Relaxed surfaces of TaRu3 (Pm-3m)

Miller indices refer to the conventional cell with roughly a = 3.9 Å. A slab's termination, or an adsorbate's site, needn't be the most stable one. Unless it was free, the lattice is the bulk crystal's, which may come from another functional.

A (111) slab with H added as an adsorbate (1 H, 12 Ru and 4 Ta atoms), relaxed in RPBE with the first 8 atoms held:
17
Lattice="5.5385 0 0 2.7692 4.7964 0 0 0 21.6832" pbc="T T F"
Ru 2.769 0.004 6.261
Ru 1.388 2.396 6.261
Ru 4.15 2.396 6.261
Ta 0 0 6.36
Ru 1.378 0.796 8.435
Ru 4.161 0.796 8.435
Ru 2.769 3.205 8.435
Ta 5.538 3.198 8.414
Ru 5.538 1.589 10.698
Ru 4.15 4.004 10.748
Ru 6.927 4.004 10.748
Ta 2.769 1.611 10.791
Ta 5.538 0.016 12.818
Ru 2.769 0.02 12.92
Ru 4.187 2.4 12.942
Ru 6.89 2.4 12.942
H 2.769 3.036 13.979

A (111) slab with H added as an adsorbate (1 H, 12 Ru and 4 Ta atoms), relaxed in RPBE with the first 8 atoms held:
17
Lattice="5.5385 0 0 2.7692 4.7964 0 0 0 21.6832" pbc="T T F"
Ru 2.769 0.004 6.261
Ru 1.388 2.396 6.261
Ru 4.15 2.396 6.261
Ta 0 0 6.36
Ru 1.378 0.796 8.435
Ru 4.161 0.796 8.435
Ru 2.769 3.205 8.435
Ta 5.538 3.198 8.414
Ru 5.538 1.587 10.728
Ru 4.143 4.003 10.728
Ru 6.933 4.003 10.728
Ta 2.769 1.599 10.794
Ta 8.307 4.796 12.814
Ru 4.181 2.414 12.941
Ru 6.894 2.414 12.942
Ru 5.538 4.764 12.942
H 2.769 1.599 13.897

A (111) slab with H added as an adsorbate (1 H, 12 Ru and 4 Ta atoms), relaxed in RPBE with the first 8 atoms held:
17
Lattice="5.5385 0 0 2.7692 4.7964 0 0 0 21.6832" pbc="T T F"
Ru 2.769 0.004 6.261
Ru 1.388 2.396 6.261
Ru 4.15 2.396 6.261
Ta 0 0 6.36
Ru 1.378 0.796 8.435
Ru 4.161 0.796 8.435
Ru 2.769 3.205 8.435
Ta 5.538 3.198 8.414
Ta 2.769 1.599 10.71
Ru 5.538 1.589 10.745
Ru 4.145 4.002 10.745
Ru 6.932 4.002 10.745
Ta 0 0 12.822
Ru 2.769 0.041 12.946
Ru 1.42 2.378 12.946
Ru 4.118 2.378 12.946
H 5.538 3.198 13.837

A (111) slab with OH added as an adsorbate (1 H, 1 O, 12 Ru and 4 Ta atoms), relaxed in RPBE with the first 8 atoms held:
18
Lattice="5.5385 0 0 2.7692 4.7964 0 0 0 21.6832" pbc="T T F"
Ru 2.769 0.004 6.261
Ru 1.388 2.396 6.261
Ru 4.15 2.396 6.261
Ta 0 0 6.36
Ru 1.378 0.796 8.435
Ru 4.161 0.796 8.435
Ru 2.769 3.205 8.435
Ta 5.538 3.198 8.414
Ta 2.77 1.599 10.7
Ru 5.539 1.559 10.771
Ru 4.14 4.004 10.754
Ru 6.939 4.004 10.754
Ru 4.154 2.41 12.854
Ru 6.925 2.411 12.854
Ru 5.54 4.795 12.856
Ta 5.54 0.013 13.176
O 5.543 0.089 15.105
H 5.543 0.8 15.761

A (111) slab with OH added as an adsorbate (1 H, 1 O, 12 Ru and 4 Ta atoms), relaxed in RPBE with the first 8 atoms held:
18
Lattice="5.5385 0 0 2.7692 4.7964 0 0 0 21.6832" pbc="T T F"
Ru 2.769 0.004 6.261
Ru 1.388 2.396 6.261
Ru 4.15 2.396 6.261
Ta 0 0 6.36
Ru 1.378 0.796 8.435
Ru 4.161 0.796 8.435
Ru 2.769 3.205 8.435
Ta 5.538 3.198 8.414
Ta 2.77 1.577 10.737
Ru 5.539 1.586 10.723
Ru 4.152 3.97 10.748
Ru 6.926 3.97 10.748
Ta 2.77 4.785 12.854
Ru 5.539 4.782 12.863
Ru 1.503 2.461 12.979
Ru 4.037 2.462 12.98
O 5.539 1.57 14.311
H 5.537 1.736 15.265

A (111) slab (12 Ru and 4 Ta atoms), relaxed in RPBE with the first 8 atoms held:
16
Lattice="5.5385 0 0 2.7692 4.7964 0 0 0 21.6832" pbc="T T F"
Ru 2.769 0.004 6.261
Ru 1.388 2.396 6.261
Ru 4.15 2.396 6.261
Ta 0 0 6.36
Ru 1.378 0.796 8.435
Ru 4.161 0.796 8.435
Ru 2.769 3.205 8.435
Ta 5.538 3.198 8.414
Ru 5.538 1.592 10.738
Ru 4.148 3.999 10.739
Ru 6.929 3.999 10.739
Ta 2.769 1.598 10.763
Ta 0 0.001 12.823
Ru 4.157 2.4 12.921
Ru 6.92 2.4 12.921
Ru 5.539 4.79 12.922

A (311) slab (27 Ru and 9 Ta atoms), relaxed in r2SCAN:
36
Lattice="5.4754 0 0 2.7377 9.0799 0 0 0 24.2388" pbc="T T F"
Ru 2.738 0.024 7.577
Ru 4.144 4.422 7.6
Ru 6.807 4.422 7.6
Ta 2.738 9.069 7.708
Ru 2.738 6.525 8.516
Ru 1.401 2.092 8.561
Ru 4.075 2.092 8.561
Ta 5.475 6.613 8.68
Ru 5.475 4.184 9.805
Ru 4.097 8.663 9.781
Ru 6.853 8.663 9.781
Ta 2.738 4.173 9.868
Ru 2.738 1.666 10.937
Ta 5.475 1.67 10.908
Ru 4.102 6.207 10.952
Ru 6.848 6.207 10.952
Ru 1.369 3.714 12.119
Ru 4.107 3.714 12.119
Ru 2.738 8.254 12.119
Ta 5.475 8.254 12.119
Ru 1.365 1.222 13.287
Ru 4.111 1.222 13.287
Ta 2.738 5.759 13.331
Ru 5.475 5.763 13.302
Ru 2.738 3.245 14.433
Ta 5.475 3.256 14.37
Ru 4.097 7.845 14.458
Ru 6.853 7.845 14.458
Ta 2.738 0.816 15.559
Ru 5.475 0.904 15.723
Ru 4.138 5.337 15.678
Ru 6.812 5.337 15.678
Ta 2.738 7.44 16.531
Ru 1.406 3.007 16.639
Ru 4.069 3.007 16.639
Ru 5.475 7.405 16.662

A (221) slab (24 Ru and 8 Ta atoms), relaxed in r2SCAN with the first 12 atoms held:
32
Lattice="5.4754 0 0 2.7377 8.2131 0 0 0 24.5792" pbc="T T F"
Ta 2.738 6.388 10.676
Ru 5.475 6.388 10.676
Ru 1.369 4.107 11.322
Ru 4.107 4.107 11.322
Ru 2.738 1.825 11.967
Ta 5.475 1.825 11.967
Ru 4.107 7.757 12.612
Ru 6.844 7.757 12.612
Ru 2.738 5.475 13.258
Ta 5.475 5.475 13.258
Ru 1.369 3.194 13.903
Ru 4.107 3.194 13.903
Ru 1.387 1.278 7.589
Ru 4.088 1.278 7.589
Ru 2.738 7.318 8.167
Ta 5.475 7.279 8.276
Ru 4.099 5.012 8.825
Ru 6.852 5.012 8.825
Ru 5.475 2.741 9.23
Ta 2.738 2.702 9.464
Ru 1.363 0.461 10.015
Ru 4.112 0.461 10.015
Ru 5.475 0.91 14.538
Ta 2.738 0.889 14.558
Ru 4.118 6.815 15.268
Ru 6.833 6.815 15.268
Ta 2.738 4.591 15.684
Ru 5.475 4.517 15.794
Ru 1.372 2.292 16.388
Ru 4.103 2.292 16.388
Ta 5.475 0.061 16.887
Ru 2.738 0.08 17.007

A (320) slab (60 Ru and 20 Ta atoms), relaxed in r2SCAN:
80
Lattice="7.7433 0 0 0 13.9595 0 0 0 25.6381" pbc="T T F"
Ru 1.938 1.052 7.662
Ru 0.007 7.972 7.672
Ru 1.949 3.65 8.163
Ru 5.788 3.829 8.184
Ta 7.738 10.738 8.217
Ta 3.881 10.637 8.279
Ru 1.825 6.342 8.625
Ru 5.928 6.38 8.624
Ru 0.072 13.444 8.558
Ru 3.794 13.421 8.56
Ru 1.876 9.088 9.041
Ru 5.862 9.083 9.023
Ta 0.008 2.146 9.198
Ta 3.869 2.124 9.193
Ru 3.865 4.861 9.443
Ru 0.012 4.843 9.457
Ru 1.948 11.841 9.511
Ru 5.79 11.827 9.474
Ru 5.811 0.516 10.038
Ta 3.869 7.552 10.103
Ru 1.934 0.548 10.174
Ta 0.002 7.552 10.271
Ru 1.949 3.227 10.675
Ru 5.797 3.244 10.684
Ru 3.873 10.188 10.677
Ru 7.738 10.211 10.657
Ru 1.951 5.93 11.185
Ru 5.788 5.931 11.172
Ta 3.873 12.919 11.191
Ta 7.74 12.909 11.186
Ru 1.96 8.618 11.736
Ru 5.779 8.612 11.736
Ru 3.884 1.641 11.774
Ru 7.73 1.644 11.76
Ta 7.74 4.326 12.23
Ru 1.937 11.293 12.242
Ta 3.876 4.31 12.272
Ru 5.805 11.297 12.255
Ru 5.809 0.008 12.766
Ru 3.87 6.975 12.768
Ru 7.741 6.985 12.87
Ru 1.937 13.951 12.872
Ru 1.933 2.662 13.383
Ru 5.809 2.667 13.396
Ta 0.005 9.649 13.366
Ta 3.868 9.633 13.408
Ru 1.907 5.347 13.902
Ru 5.832 5.342 13.902
Ru 0.012 12.318 13.864
Ru 3.858 12.316 13.878
Ta 0.001 1.04 14.447
Ta 3.868 1.05 14.452
Ru 1.916 8.029 14.466
Ru 5.823 8.029 14.453
Ru 3.866 3.749 14.981
Ru 0.002 3.771 14.961
Ru 1.926 10.716 14.954
Ru 5.821 10.732 14.963
Ta 3.874 6.407 15.368
Ta 7.741 6.408 15.535
Ru 5.805 13.411 15.464
Ru 1.939 13.444 15.6
Ru 5.82 2.119 16.128
Ru 1.919 2.133 16.164
Ru 3.884 9.116 16.181
Ru 7.737 9.098 16.195
Ta 3.879 11.813 16.44
Ta 7.74 11.836 16.445
Ru 1.99 4.877 16.615
Ru 5.748 4.872 16.597
Ru 2.057 7.579 17.014
Ru 5.697 7.617 17.013
Ru 3.944 0.516 17.08
Ru 7.665 0.539 17.079
Ta 3.866 3.221 17.421
Ta 0.01 3.322 17.359
Ru 1.916 10.131 17.454
Ru 5.82 10.31 17.475
Ru 3.878 5.987 17.966
Ru 5.81 12.908 17.976
